Relaxed structures from a DFT study of an N vacancy near the interface of pseudomorphic Al0.25Ga0.75N on GaN(0001)

They can include metastable forms and reference structures, such as a clean host or a free molecule. Learned potentials proposed many of the starting structures, and made any amorphous part.

A reaction's end (Al20Ga140HN159, charge +2), relaxed in r2SCAN:
320
Lattice="12.7344 0 0 0 11.0283 0 0 0 25.7721" pbc="T T T"
N -0.001 1.84 0.719
N 3.182 1.838 0.673
N 6.366 1.84 0.716
N 9.55 1.838 0.673
N 1.589 4.594 0.719
N 4.776 4.594 0.717
N 7.957 4.594 0.717
N 11.143 4.594 0.719
N -0.001 7.352 0.673
N 3.182 7.354 0.717
N 6.366 7.352 0.67
N 9.55 7.354 0.717
N 1.592 10.109 0.718
N 4.773 10.108 0.716
N 7.96 10.108 0.716
N 11.14 10.109 0.718
Ga 1.596 0.922 1.34
Ga 4.769 0.922 1.337
Ga 7.963 0.922 1.337
Ga 11.136 0.922 1.34
Ga 3.183 3.67 1.339
Ga 6.366 3.676 1.349
Ga 9.549 3.67 1.339
Ga 1.586 6.436 1.34
Ga 4.78 6.436 1.338
Ga 7.952 6.436 1.338
Ga 11.146 6.436 1.34
Ga -0.001 9.184 1.338
Ga 3.183 9.19 1.349
Ga 6.366 9.184 1.337
Ga 9.549 9.19 1.349
Ga -0.001 3.676 1.353
N 1.592 0.92 3.3
N 4.773 0.92 3.296
N 7.959 0.92 3.296
N 11.14 0.92 3.3
N -0.001 3.676 3.309
N 3.182 3.674 3.299
N 6.366 3.676 3.303
N 9.55 3.674 3.299
N 1.589 6.434 3.3
N 4.776 6.434 3.296
N 7.955 6.434 3.296
N 11.143 6.434 3.3
N 3.183 9.19 3.303
N 6.366 9.188 3.295
N 9.549 9.19 3.303
N 12.733 9.188 3.297
Ga -0.001 1.837 3.928
Ga 3.184 1.837 3.927
Ga 6.366 1.837 3.924
Ga 9.548 1.837 3.927
Ga 1.592 4.596 3.928
Ga 4.775 4.596 3.924
Ga 7.957 4.596 3.924
Ga 11.14 4.596 3.928
Ga -0.001 7.353 3.928
Ga 3.184 7.352 3.924
Ga 6.366 7.353 3.928
Ga 9.548 7.352 3.924
Ga 1.591 10.108 3.924
Ga 4.776 10.11 3.925
Ga 7.956 10.11 3.925
Ga 11.142 10.108 3.924
N -0.001 1.838 5.897
N 3.184 1.837 5.889
N 6.366 1.838 5.886
N 9.548 1.837 5.889
N 1.591 4.595 5.897
N 4.775 4.596 5.887
N 7.957 4.596 5.887
N 11.141 4.595 5.897
N -0.001 7.354 5.89
N 3.184 7.352 5.887
N 6.366 7.352 5.888
N 9.548 7.352 5.887
N 1.591 10.108 5.887
N 4.775 10.109 5.886
N 7.957 10.109 5.886
N 11.141 10.108 5.887
Ga 1.596 0.915 6.506
Ga 4.777 0.917 6.511
Ga 7.955 0.917 6.511
Ga 11.136 0.915 6.506
Ga -0.001 3.676 6.511
Ga 3.189 3.674 6.506
Ga 6.366 3.675 6.511
Ga 9.543 3.674 6.506
Ga 1.593 6.439 6.506
Ga 4.776 6.434 6.512
Ga 7.956 6.433 6.512
Ga 11.139 6.439 6.506
Ga -0.001 9.192 6.511
Ga 3.185 9.191 6.511
Ga 6.366 9.19 6.512
Ga 9.547 9.191 6.511
N 1.597 0.914 8.475
N 4.776 0.918 8.475
N 7.956 0.918 8.475
N 11.135 0.913 8.475
N -0.001 3.676 8.509
N 3.19 3.674 8.475
N 6.366 3.675 8.478
N 9.542 3.673 8.475
N 1.593 6.441 8.476
N 4.775 6.433 8.476
N 7.957 6.433 8.476
N 11.139 6.441 8.476
N -0.001 9.192 8.477
N 3.185 9.191 8.478
N 6.366 9.19 8.475
N 9.547 9.191 8.478
Ga -0.001 1.807 9.06
Ga 3.19 1.834 9.096
Ga 6.366 1.835 9.101
Ga 9.542 1.834 9.096
Ga 1.617 4.61 9.06
Ga 4.781 4.598 9.1
Ga 7.951 4.598 9.1
Ga 11.115 4.61 9.06
Ga -0.001 7.357 9.096
Ga 3.191 7.356 9.101
Ga 6.366 7.354 9.1
Ga 9.541 7.356 9.1
Ga 1.593 10.103 9.1
Ga 4.779 10.11 9.102
Ga 7.953 10.11 9.102
Ga 11.139 10.102 9.1
N -0.001 1.821 11.073
N 3.184 1.838 11.062
N 6.366 1.835 11.066
N 9.549 1.837 11.062
N 1.605 4.604 11.074
N 4.771 4.597 11.068
N 7.961 4.597 11.068
N 11.127 4.603 11.074
N 3.183 7.349 11.068
N 9.55 7.348 11.068
N -0.001 7.353 11.062
N 6.366 7.352 11.062
N 1.588 10.111 11.068
N 4.777 10.11 11.066
N 7.955 10.11 11.066
N 11.144 10.111 11.068
Ga 12.733 3.676 11.367
Ga 1.609 0.911 11.69
Ga 4.779 0.915 11.7
Ga 7.953 0.915 11.7
Ga 11.123 0.911 11.69
Ga 3.2 3.665 11.689
Ga 6.366 3.672 11.683
Ga 9.533 3.665 11.69
Ga 4.78 6.436 11.698
Ga 7.953 6.436 11.698
Ga 1.591 6.453 11.69
Ga 11.142 6.452 11.69
Ga -0.001 9.193 11.698
Ga 3.188 9.192 11.683
Ga 6.366 9.188 11.7
Ga 9.544 9.191 11.683
N 6.366 3.669 13.635
N 3.182 9.194 13.635
N 9.55 9.193 13.636
N 1.619 0.949 13.658
N 4.739 0.939 13.663
N 7.993 0.939 13.663
N 11.112 0.948 13.658
N 3.172 3.635 13.658
N 9.56 3.635 13.658
N 1.551 6.445 13.658
N 4.804 6.45 13.664
N 7.929 6.449 13.664
N 11.182 6.444 13.659
N 6.366 9.155 13.663
N 12.733 9.152 13.664
H 12.726 3.667 13.767
Ga 12.733 1.672 14.346
Al 3.192 1.832 14.283
Ga 6.366 1.831 14.288
Al 9.54 1.832 14.283
Ga 4.8 4.602 14.29
Ga 7.933 4.601 14.29
Ga 1.745 4.684 14.35
Ga 10.992 4.68 14.347
Al -0.001 7.359 14.284
Ga 3.205 7.372 14.29
Al 6.366 7.357 14.273
Ga 9.528 7.37 14.29
Ga 1.598 10.087 14.291
Ga 4.78 10.112 14.287
Ga 7.952 10.111 14.287
Ga 11.134 10.087 14.291
N 3.183 1.838 16.165
N 9.55 1.838 16.165
N -0.001 1.88 16.234
N 6.366 1.873 16.237
N 1.555 4.576 16.235
N 4.803 4.576 16.236
N 7.929 4.576 16.236
N 11.177 4.576 16.234
N -0.001 7.355 16.166
N 3.179 7.387 16.236
N 6.366 7.35 16.162
N 9.553 7.387 16.236
N 1.621 10.096 16.237
N 4.743 10.09 16.237
N 7.989 10.091 16.237
N 11.111 10.095 16.237
Ga 1.616 0.917 16.871
Ga 4.775 0.917 16.858
Ga 7.957 0.917 16.858
Ga 11.116 0.917 16.871
Ga 3.2 3.656 16.871
Al 6.366 3.672 16.852
Ga 9.533 3.656 16.871
Al 12.733 3.677 16.857
Ga 4.784 6.439 16.858
Ga 7.948 6.438 16.858
Ga 1.582 6.458 16.872
Ga 11.15 6.457 16.871
Al 3.186 9.192 16.852
Ga 6.366 9.181 16.855
Al 9.545 9.192 16.852
Ga 12.733 9.19 16.862
N 6.366 3.677 18.733
N 12.733 3.677 18.728
N 3.181 9.19 18.734
N 9.551 9.19 18.734
N 1.622 0.94 18.806
N 4.74 0.939 18.803
N 7.992 0.939 18.803
N 11.11 0.94 18.806
N 3.18 3.639 18.806
N 9.551 3.639 18.805
N 1.557 6.451 18.806
N 4.806 6.452 18.802
N 7.926 6.452 18.802
N 11.175 6.451 18.806
N 6.366 9.152 18.802
N 12.733 9.152 18.804
Ga -0.001 1.846 19.427
Al 3.185 1.837 19.423
Ga 6.366 1.845 19.422
Al 9.547 1.837 19.423
Ga 1.585 4.592 19.427
Ga 4.783 4.594 19.424
Ga 7.949 4.594 19.424
Ga 11.147 4.592 19.427
Al -0.001 7.354 19.424
Ga 3.186 7.361 19.424
Al 6.366 7.354 19.417
Ga 9.546 7.361 19.424
Ga 1.597 10.104 19.425
Ga 4.769 10.105 19.421
Ga 7.963 10.105 19.421
Ga 11.134 10.103 19.425
N 3.182 1.839 21.301
N 9.55 1.839 21.301
N -0.001 7.353 21.302
N 6.366 7.352 21.299
N -0.001 1.877 21.371
N 6.366 1.876 21.369
N 1.557 4.576 21.371
N 4.807 4.576 21.37
N 7.925 4.576 21.37
N 11.175 4.576 21.37
N 3.182 7.39 21.37
N 9.55 7.39 21.37
N 1.623 10.091 21.371
N 4.741 10.09 21.369
N 7.991 10.091 21.369
N 11.109 10.091 21.371
Ga 1.598 0.923 21.985
Ga 4.768 0.922 21.983
Ga 7.964 0.923 21.983
Ga 11.134 0.923 21.985
Ga 3.183 3.668 21.985
Al 6.366 3.676 21.982
Ga 9.549 3.668 21.985
Al 12.733 3.676 21.986
Ga 1.584 6.438 21.985
Ga 4.782 6.438 21.983
Ga 7.95 6.438 21.983
Ga 11.148 6.438 21.985
Ga -0.001 9.183 21.985
Al 3.183 9.191 21.983
Ga 6.366 9.182 21.981
Al 9.549 9.191 21.983
N 1.625 0.94 23.934
N 4.739 0.939 23.932
N 7.993 0.939 23.932
N 11.107 0.939 23.934
N 3.182 3.636 23.934
N 9.55 3.636 23.933
N 6.366 3.676 23.869
N 12.733 3.676 23.872
N 1.556 6.453 23.934
N 4.809 6.453 23.932
N 7.923 6.453 23.932
N 11.176 6.453 23.934
N 3.182 9.19 23.87
N 6.366 9.15 23.931
N 9.55 9.19 23.87
N 12.733 9.15 23.934
Ga -0.001 1.843 24.541
Al 3.183 1.838 24.547
Ga 6.366 1.843 24.538
Al 9.55 1.838 24.547
Ga 1.587 4.593 24.541
Ga 4.778 4.593 24.538
Ga 7.954 4.593 24.538
Ga 11.145 4.593 24.541
Al -0.001 7.352 24.548
Ga 3.183 7.357 24.539
Al 6.366 7.353 24.546
Ga 9.55 7.357 24.539
Ga 1.595 10.107 24.539
Ga 4.771 10.107 24.537
Ga 7.962 10.107 24.538
Ga 11.137 10.107 24.539

A reaction's end (Al20Ga140HN159, charge +2), relaxed in r2SCAN:
320
Lattice="12.7344 0 0 0 11.0283 0 0 0 25.7721" pbc="T T T"
N -0.001 1.84 0.721
N 3.182 1.838 0.674
N 6.366 1.84 0.718
N 9.55 1.838 0.674
N 1.589 4.594 0.72
N 4.776 4.594 0.717
N 7.956 4.594 0.718
N 11.143 4.594 0.72
N -0.001 7.351 0.675
N 3.182 7.354 0.718
N 6.366 7.352 0.669
N 9.55 7.353 0.718
N 1.592 10.108 0.72
N 4.773 10.108 0.717
N 7.959 10.108 0.717
N 11.14 10.108 0.72
Ga 1.596 0.922 1.34
Ga 4.769 0.922 1.338
Ga 7.963 0.922 1.338
Ga 11.136 0.922 1.34
Ga 3.183 3.67 1.34
Ga 6.366 3.676 1.349
Ga 9.549 3.67 1.34
Ga 1.586 6.436 1.34
Ga 4.78 6.436 1.338
Ga 7.952 6.436 1.337
Ga 11.146 6.436 1.34
Ga -0.001 9.184 1.34
Ga 6.366 9.184 1.337
Ga -0.001 3.676 1.353
Ga 3.183 9.19 1.35
Ga 9.549 9.19 1.35
N 1.592 0.921 3.3
N 4.772 0.92 3.296
N 7.96 0.92 3.296
N 11.14 0.921 3.3
N -0.001 3.676 3.309
N 3.182 3.675 3.299
N 6.366 3.677 3.302
N 9.55 3.675 3.299
N 1.589 6.434 3.298
N 4.777 6.435 3.295
N 7.955 6.435 3.295
N 11.143 6.434 3.298
N 3.182 9.19 3.303
N 6.366 9.188 3.294
N 9.549 9.19 3.303
N 12.733 9.189 3.298
Ga -0.001 1.837 3.927
Ga 3.184 1.838 3.928
Ga 6.366 1.838 3.922
Ga 9.549 1.838 3.928
Ga 1.592 4.596 3.926
Ga 4.775 4.597 3.923
Ga 7.957 4.597 3.923
Ga 11.14 4.596 3.926
Ga -0.001 7.352 3.926
Ga 3.184 7.352 3.923
Ga 6.366 7.353 3.928
Ga 9.548 7.352 3.923
Ga 1.591 10.11 3.924
Ga 4.776 10.11 3.922
Ga 7.956 10.11 3.922
Ga 11.141 10.11 3.924
N -0.001 1.838 5.896
N 3.183 1.838 5.89
N 6.366 1.84 5.882
N 9.549 1.838 5.89
N 1.59 4.596 5.893
N 4.776 4.598 5.884
N 7.956 4.598 5.884
N 11.142 4.596 5.893
N -0.001 7.353 5.887
N 3.184 7.352 5.885
N 6.366 7.353 5.887
N 9.548 7.352 5.885
N 1.592 10.11 5.888
N 4.776 10.109 5.883
N 7.956 10.109 5.883
N 11.14 10.11 5.888
Ga 1.594 0.918 6.507
Ga 4.779 0.917 6.506
Ga 7.953 0.917 6.506
Ga 11.138 0.918 6.507
Ga -0.001 3.678 6.508
Ga 3.188 3.678 6.503
Ga 6.366 3.676 6.509
Ga 9.544 3.678 6.503
Ga 1.593 6.439 6.506
Ga 4.776 6.435 6.51
Ga 7.956 6.435 6.51
Ga 11.139 6.439 6.505
Ga -0.001 9.191 6.504
Ga 3.187 9.19 6.506
Ga 6.366 9.191 6.511
Ga 9.545 9.19 6.506
N 1.593 0.918 8.484
N 4.779 0.917 8.468
N 7.953 0.917 8.468
N 11.138 0.918 8.484
N -0.001 3.677 8.499
N 3.189 3.68 8.47
N 6.366 3.676 8.475
N 9.543 3.68 8.47
N 1.593 6.44 8.474
N 4.776 6.435 8.474
N 7.956 6.435 8.474
N 11.139 6.44 8.474
N -0.001 9.188 8.468
N 3.188 9.19 8.472
N 6.366 9.192 8.473
N 9.544 9.19 8.472
Ga -0.001 1.826 9.065
Ga 3.198 1.841 9.08
Ga 6.366 1.838 9.098
Ga 9.534 1.841 9.079
Ga 1.61 4.607 9.066
Ga 4.781 4.601 9.098
Ga 7.951 4.601 9.097
Ga 11.121 4.607 9.066
Ga -0.001 7.355 9.093
Ga 3.19 7.355 9.098
Ga 6.366 7.356 9.099
Ga 9.542 7.355 9.098
Ga 1.593 10.096 9.084
Ga 4.779 10.111 9.1
Ga 7.953 10.111 9.1
Ga 11.138 10.096 9.084
N 3.203 1.847 11.04
N 9.529 1.847 11.04
N 1.592 10.091 11.049
N 11.14 10.091 11.049
N -0.001 1.821 11.114
N 6.366 1.84 11.063
N 1.608 4.607 11.063
N 4.774 4.602 11.064
N 7.958 4.601 11.064
N 11.124 4.607 11.062
N 3.186 7.35 11.066
N 9.547 7.349 11.066
N -0.001 7.353 11.06
N 6.366 7.356 11.06
N 4.777 10.114 11.065
N 7.956 10.113 11.065
Ga -0.001 3.72 11.491
Ga 1.663 0.88 11.636
Ga 11.069 0.879 11.636
Ga 4.786 0.919 11.7
Ga 7.945 0.918 11.7
Ga 3.202 3.672 11.685
Ga 6.366 3.677 11.682
Ga 9.53 3.672 11.685
Ga 4.782 6.439 11.698
Ga 7.951 6.438 11.698
Ga 1.594 6.454 11.687
Ga 11.139 6.454 11.688
Ga -0.001 9.19 11.696
Ga 3.192 9.187 11.687
Ga 6.366 9.191 11.7
Ga 9.539 9.187 11.688
N 1.604 0.986 13.618
N 11.128 0.986 13.618
Ga -0.001 2.096 13.556
N 6.366 3.678 13.635
N 3.163 9.213 13.639
N 9.569 9.212 13.64
N 4.735 0.946 13.662
N 7.997 0.945 13.662
N 3.184 3.642 13.653
N 9.548 3.642 13.653
N 1.547 6.439 13.656
N 11.185 6.439 13.656
N 4.801 6.461 13.663
N 7.931 6.46 13.663
N 6.366 9.163 13.663
N 12.733 9.162 13.659
Al 3.179 1.84 14.275
Ga 6.366 1.838 14.286
Al 9.553 1.84 14.275
Ga 4.797 4.611 14.288
Ga 7.936 4.61 14.288
Ga 1.713 4.653 14.326
Ga 11.02 4.653 14.326
Ga 3.194 7.379 14.286
Al 6.366 7.364 14.272
Ga 9.539 7.378 14.286
Al 12.733 7.364 14.278
Ga 1.569 10.142 14.283
Ga 4.775 10.117 14.285
Ga 7.959 10.116 14.285
Ga 11.163 10.142 14.283
H -0.001 1.59 15.453
N 3.177 1.834 16.165
N 9.555 1.834 16.164
N 6.366 1.876 16.236
N 1.551 4.569 16.228
N 4.801 4.576 16.236
N 7.931 4.576 16.236
N 11.181 4.569 16.227
N -0.001 7.359 16.163
N 3.178 7.386 16.233
N 6.366 7.351 16.162
N 9.554 7.386 16.233
N 1.621 10.101 16.235
N 4.742 10.091 16.236
N 7.99 10.091 16.236
N 11.111 10.101 16.235
N -0.001 1.844 16.433
Al 3.185 9.19 16.846
Al 9.546 9.19 16.846
Ga 1.658 0.89 16.926
Ga 4.777 0.919 16.855
Ga 7.955 0.919 16.855
Ga 11.074 0.89 16.926
Al -0.001 3.699 16.877
Ga 3.198 3.655 16.868
Al 6.366 3.675 16.85
Ga 9.534 3.655 16.868
Ga 4.783 6.439 16.855
Ga 7.949 6.439 16.855
Ga 1.582 6.457 16.863
Ga 11.149 6.456 16.863
Ga 6.366 9.182 16.853
Ga 12.733 9.193 16.861
N -0.001 3.675 18.744
N 6.366 3.676 18.733
N 3.18 9.188 18.731
N 9.552 9.188 18.731
N 1.634 0.931 18.847
N 4.741 0.939 18.803
N 7.991 0.939 18.803
N 11.098 0.931 18.847
N 3.18 3.636 18.806
N 9.552 3.636 18.806
N 1.557 6.447 18.802
N 11.175 6.447 18.801
N 4.806 6.452 18.801
N 7.925 6.451 18.801
N 6.366 9.152 18.801
N 12.733 9.151 18.806
Ga -0.001 1.841 19.442
Al 3.193 1.838 19.439
Ga 6.366 1.845 19.422
Al 9.539 1.838 19.439
Ga 1.587 4.591 19.433
Ga 4.783 4.594 19.423
Ga 7.949 4.594 19.422
Ga 11.145 4.591 19.433
Al -0.001 7.35 19.421
Ga 3.186 7.359 19.422
Al 6.366 7.353 19.416
Ga 9.546 7.359 19.422
Ga 1.6 10.093 19.441
Ga 4.769 10.104 19.42
Ga 7.963 10.104 19.42
Ga 11.132 10.092 19.441
N 3.186 1.84 21.314
N 9.546 1.84 21.314
N -0.001 7.35 21.301
N 6.366 7.351 21.298
N -0.001 1.875 21.382
N 6.366 1.875 21.37
N 1.558 4.575 21.375
N 4.807 4.576 21.369
N 7.925 4.576 21.369
N 11.174 4.575 21.375
N 3.182 7.389 21.369
N 9.55 7.389 21.369
N 1.623 10.086 21.383
N 4.74 10.089 21.369
N 7.992 10.09 21.369
N 11.109 10.086 21.382
Ga 1.6 0.921 21.99
Ga 4.771 0.921 21.988
Ga 7.962 0.921 21.988
Ga 11.132 0.921 21.99
Ga 3.185 3.67 21.99
Al 6.366 3.675 21.983
Ga 9.547 3.67 21.99
Al 12.733 3.676 21.991
Ga 1.584 6.437 21.986
Ga 4.782 6.437 21.982
Ga 7.95 6.437 21.982
Ga 11.148 6.437 21.986
Ga -0.001 9.178 21.993
Al 3.185 9.188 21.987
Ga 6.366 9.181 21.981
Al 9.547 9.188 21.987
N 1.625 0.938 23.938
N 4.74 0.938 23.936
N 7.992 0.938 23.936
N 11.106 0.938 23.938
N 3.182 3.636 23.938
N 9.549 3.636 23.938
N 6.366 3.676 23.87
N 12.733 3.676 23.876
N 1.556 6.452 23.935
N 4.809 6.453 23.932
N 7.923 6.452 23.932
N 11.176 6.453 23.935
N 6.366 9.149 23.931
N 12.733 9.148 23.94
N 3.183 9.189 23.873
N 9.548 9.189 23.873
Ga -0.001 1.842 24.543
Al 3.183 1.838 24.55
Ga 6.366 1.843 24.54
Al 9.549 1.838 24.55
Ga 1.587 4.593 24.543
Ga 4.779 4.593 24.54
Ga 7.953 4.593 24.54
Ga 11.145 4.593 24.543
Ga 3.183 7.356 24.54
Al 6.366 7.352 24.545
Ga 9.549 7.356 24.54
Ga 1.596 10.106 24.542
Ga 4.771 10.106 24.54
Ga 7.961 10.106 24.54
Ga 11.136 10.106 24.542
Al -0.001 7.351 24.551

A reaction's end (Al20Ga140HN159, charge +2), relaxed in HSE06:
320
Lattice="12.7344 0 0 0 11.0283 0 0 0 25.7721" pbc="T T T"
N -0.001 1.841 0.719
N 3.182 1.838 0.673
N 6.366 1.84 0.715
N 9.55 1.838 0.673
N 1.589 4.594 0.719
N 4.776 4.594 0.717
N 7.956 4.594 0.717
N 11.144 4.594 0.719
N -0.001 7.352 0.674
N 3.182 7.354 0.717
N 6.366 7.352 0.671
N 9.55 7.354 0.717
N 1.593 10.109 0.717
N 4.772 10.108 0.715
N 7.96 10.108 0.715
N 11.14 10.109 0.717
Ga 1.595 0.922 1.337
Ga 4.77 0.921 1.335
Ga 7.962 0.921 1.335
Ga 11.137 0.922 1.337
Ga 3.183 3.671 1.337
Ga 6.366 3.676 1.348
Ga 9.55 3.671 1.337
Ga 1.586 6.436 1.338
Ga 4.779 6.436 1.335
Ga 7.953 6.436 1.335
Ga 11.146 6.436 1.338
Ga -0.001 9.185 1.336
Ga 3.183 9.19 1.348
Ga 6.366 9.185 1.335
Ga 9.549 9.19 1.348
Ga -0.001 3.676 1.352
N 1.592 0.92 3.299
N 4.773 0.92 3.295
N 7.959 0.92 3.295
N 11.14 0.92 3.299
N -0.001 3.676 3.31
N 3.182 3.675 3.299
N 6.366 3.676 3.303
N 9.55 3.675 3.299
N 1.589 6.433 3.299
N 4.776 6.434 3.295
N 7.955 6.434 3.295
N 11.143 6.433 3.299
N -0.001 9.188 3.296
N 3.183 9.19 3.303
N 6.366 9.188 3.295
N 9.549 9.19 3.303
Ga -0.001 1.837 3.926
Ga 3.184 1.837 3.925
Ga 6.366 1.837 3.923
Ga 9.548 1.837 3.925
Ga 1.592 4.596 3.926
Ga 4.775 4.596 3.922
Ga 7.957 4.596 3.922
Ga 11.14 4.596 3.926
Ga -0.001 7.353 3.925
Ga 3.184 7.352 3.922
Ga 6.366 7.353 3.926
Ga 9.548 7.352 3.922
Ga 1.591 10.108 3.922
Ga 4.776 10.11 3.923
Ga 7.956 10.11 3.923
Ga 11.142 10.108 3.922
N -0.001 1.838 5.898
N 3.185 1.837 5.888
N 6.366 1.838 5.886
N 9.548 1.837 5.888
N 1.591 4.595 5.898
N 4.776 4.596 5.886
N 7.957 4.596 5.886
N 11.142 4.595 5.898
N -0.001 7.354 5.889
N 3.185 7.353 5.886
N 6.366 7.352 5.888
N 9.548 7.353 5.886
N 1.591 10.108 5.887
N 4.775 10.109 5.886
N 7.957 10.109 5.886
N 11.141 10.108 5.887
Ga 1.596 0.915 6.504
Ga 4.777 0.917 6.51
Ga 7.954 0.917 6.51
Ga 11.136 0.915 6.504
Ga -0.001 3.676 6.511
Ga 3.189 3.674 6.504
Ga 6.366 3.675 6.51
Ga 9.543 3.674 6.504
Ga 1.593 6.44 6.504
Ga 4.776 6.434 6.511
Ga 7.956 6.434 6.511
Ga 11.139 6.44 6.504
Ga -0.001 9.193 6.51
Ga 3.185 9.191 6.51
Ga 6.366 9.19 6.511
Ga 9.547 9.191 6.51
N 1.597 0.913 8.475
N 4.776 0.918 8.475
N 7.956 0.918 8.475
N 11.134 0.913 8.475
N 3.191 3.673 8.475
N 6.366 3.674 8.478
N 9.541 3.673 8.474
N 12.733 3.676 8.514
N 1.593 6.442 8.475
N 4.775 6.433 8.477
N 7.957 6.433 8.476
N 11.139 6.442 8.475
N -0.001 9.192 8.477
N 3.185 9.191 8.478
N 6.366 9.19 8.475
N 9.547 9.191 8.478
Ga -0.001 1.804 9.058
Ga 3.19 1.834 9.095
Ga 6.366 1.835 9.101
Ga 9.542 1.834 9.095
Ga 1.62 4.611 9.058
Ga 4.781 4.598 9.1
Ga 7.951 4.598 9.1
Ga 11.112 4.611 9.058
Ga -0.001 7.357 9.095
Ga 3.191 7.356 9.1
Ga 6.366 7.354 9.099
Ga 9.541 7.356 9.1
Ga 1.594 10.102 9.099
Ga 4.779 10.11 9.101
Ga 7.953 10.11 9.101
Ga 11.138 10.102 9.099
N -0.001 1.821 11.072
N 3.183 1.838 11.062
N 6.366 1.835 11.067
N 9.549 1.838 11.062
N 1.605 4.604 11.073
N 4.771 4.597 11.069
N 7.961 4.597 11.069
N 11.127 4.604 11.072
N 3.183 7.349 11.069
N 9.55 7.348 11.069
N -0.001 7.353 11.063
N 6.366 7.352 11.063
N 1.588 10.111 11.069
N 4.777 10.111 11.067
N 7.955 10.111 11.067
N 11.144 10.111 11.069
Ga 12.733 3.676 11.347
Ga 1.609 0.912 11.69
Ga 4.779 0.916 11.699
Ga 7.953 0.915 11.699
Ga 11.123 0.912 11.69
Ga 3.199 3.664 11.689
Ga 6.366 3.672 11.682
Ga 9.533 3.664 11.689
Ga 4.78 6.436 11.698
Ga 7.952 6.436 11.698
Ga 1.59 6.452 11.689
Ga 11.142 6.452 11.69
Ga -0.001 9.192 11.698
Ga 3.188 9.192 11.682
Ga 6.366 9.188 11.7
Ga 9.544 9.192 11.682
N 6.366 3.669 13.636
N 3.183 9.194 13.636
N 9.549 9.193 13.636
N 1.618 0.948 13.66
N 4.74 0.939 13.664
N 7.992 0.939 13.664
N 11.114 0.947 13.66
N 3.172 3.636 13.66
N 9.56 3.636 13.66
N 1.552 6.444 13.66
N 4.803 6.449 13.665
N 7.929 6.448 13.665
N 11.181 6.443 13.66
N -0.001 9.153 13.666
N 6.366 9.157 13.664
H 12.728 3.667 13.773
Al 3.192 1.832 14.284
Ga 6.366 1.833 14.289
Al 9.54 1.832 14.284
Ga 4.802 4.601 14.291
Ga 7.931 4.6 14.291
Al -0.001 7.358 14.284
Ga 3.205 7.374 14.291
Al 6.366 7.357 14.273
Ga 9.527 7.372 14.291
Ga 1.6 10.086 14.292
Ga 4.779 10.111 14.288
Ga 7.953 10.111 14.288
Ga 11.132 10.085 14.292
Ga 12.733 1.667 14.351
Ga 1.75 4.686 14.354
Ga 10.987 4.683 14.353
N 3.182 1.839 16.167
N 9.55 1.838 16.167
N -0.001 1.879 16.237
N 6.366 1.873 16.239
N 1.556 4.576 16.238
N 4.802 4.576 16.238
N 7.93 4.576 16.237
N 11.176 4.576 16.237
N -0.001 7.354 16.167
N 3.179 7.386 16.238
N 6.366 7.35 16.163
N 9.553 7.386 16.238
N 1.62 10.096 16.238
N 4.743 10.091 16.238
N 7.989 10.091 16.238
N 11.112 10.096 16.238
Ga 1.617 0.917 16.873
Ga 4.774 0.918 16.858
Ga 7.959 0.918 16.858
Ga 11.115 0.917 16.873
Ga 3.2 3.655 16.873
Al 6.366 3.672 16.853
Ga 9.532 3.655 16.873
Al 12.733 3.677 16.859
Ga 4.785 6.439 16.858
Ga 7.947 6.439 16.858
Ga 1.582 6.459 16.873
Ga 11.15 6.458 16.873
Ga -0.001 9.188 16.862
Al 3.186 9.192 16.853
Ga 6.366 9.18 16.855
Al 9.546 9.192 16.853
N -0.001 3.676 18.73
N 6.366 3.677 18.735
N 3.181 9.19 18.735
N 9.551 9.19 18.735
N 1.622 0.939 18.808
N 4.741 0.938 18.804
N 7.991 0.938 18.804
N 11.111 0.939 18.808
N 3.18 3.639 18.807
N 9.551 3.639 18.807
N 1.558 6.45 18.808
N 4.806 6.452 18.803
N 7.926 6.452 18.803
N 11.175 6.45 18.807
N -0.001 9.153 18.805
N 6.366 9.153 18.803
Ga -0.001 1.847 19.428
Al 3.185 1.837 19.424
Ga 6.366 1.846 19.422
Al 9.547 1.837 19.424
Ga 1.584 4.591 19.428
Ga 4.784 4.593 19.424
Ga 7.948 4.593 19.424
Ga 11.148 4.591 19.428
Al -0.001 7.354 19.425
Ga 3.186 7.362 19.424
Al 6.366 7.354 19.417
Ga 9.546 7.362 19.424
Ga 1.599 10.103 19.426
Ga 4.768 10.105 19.421
Ga 7.964 10.105 19.421
Ga 11.133 10.102 19.426
N 3.182 1.838 21.303
N 9.55 1.838 21.303
N -0.001 7.352 21.303
N 6.366 7.352 21.3
N -0.001 1.877 21.372
N 6.366 1.875 21.37
N 1.558 4.576 21.371
N 4.806 4.577 21.371
N 7.926 4.576 21.37
N 11.175 4.576 21.371
N 3.182 7.389 21.371
N 9.55 7.389 21.371
N 1.623 10.091 21.372
N 4.742 10.091 21.369
N 7.99 10.091 21.369
N 11.11 10.091 21.372
Ga 1.599 0.924 21.985
Ga 4.767 0.923 21.982
Ga 7.965 0.923 21.982
Ga 11.133 0.924 21.985
Al -0.001 3.676 21.986
Ga 3.183 3.667 21.984
Al 6.366 3.676 21.983
Ga 9.549 3.667 21.984
Ga 1.583 6.438 21.985
Ga 4.783 6.438 21.983
Ga 7.949 6.438 21.983
Ga 11.149 6.438 21.985
Ga -0.001 9.182 21.985
Al 3.183 9.191 21.983
Ga 6.366 9.181 21.981
Al 9.549 9.191 21.983
N 1.624 0.939 23.934
N 4.74 0.939 23.932
N 7.992 0.939 23.932
N 11.108 0.939 23.934
N 3.182 3.637 23.934
N 9.55 3.637 23.934
N 6.366 3.676 23.87
N 12.733 3.676 23.873
N 1.556 6.452 23.934
N 4.808 6.453 23.933
N 7.924 6.453 23.933
N 11.176 6.453 23.934
N -0.001 9.151 23.934
N 3.182 9.19 23.871
N 6.366 9.151 23.931
N 9.55 9.19 23.871
Ga -0.001 1.843 24.54
Al 3.183 1.838 24.547
Ga 6.366 1.843 24.537
Al 9.55 1.838 24.547
Ga 1.586 4.593 24.54
Ga 4.779 4.593 24.538
Ga 7.953 4.593 24.538
Ga 11.146 4.593 24.54
Al -0.001 7.352 24.548
Ga 3.183 7.357 24.538
Al 6.366 7.353 24.545
Ga 9.55 7.357 24.538
Ga 1.596 10.107 24.538
Ga 4.77 10.107 24.537
Ga 7.962 10.107 24.536
Ga 11.137 10.107 24.538
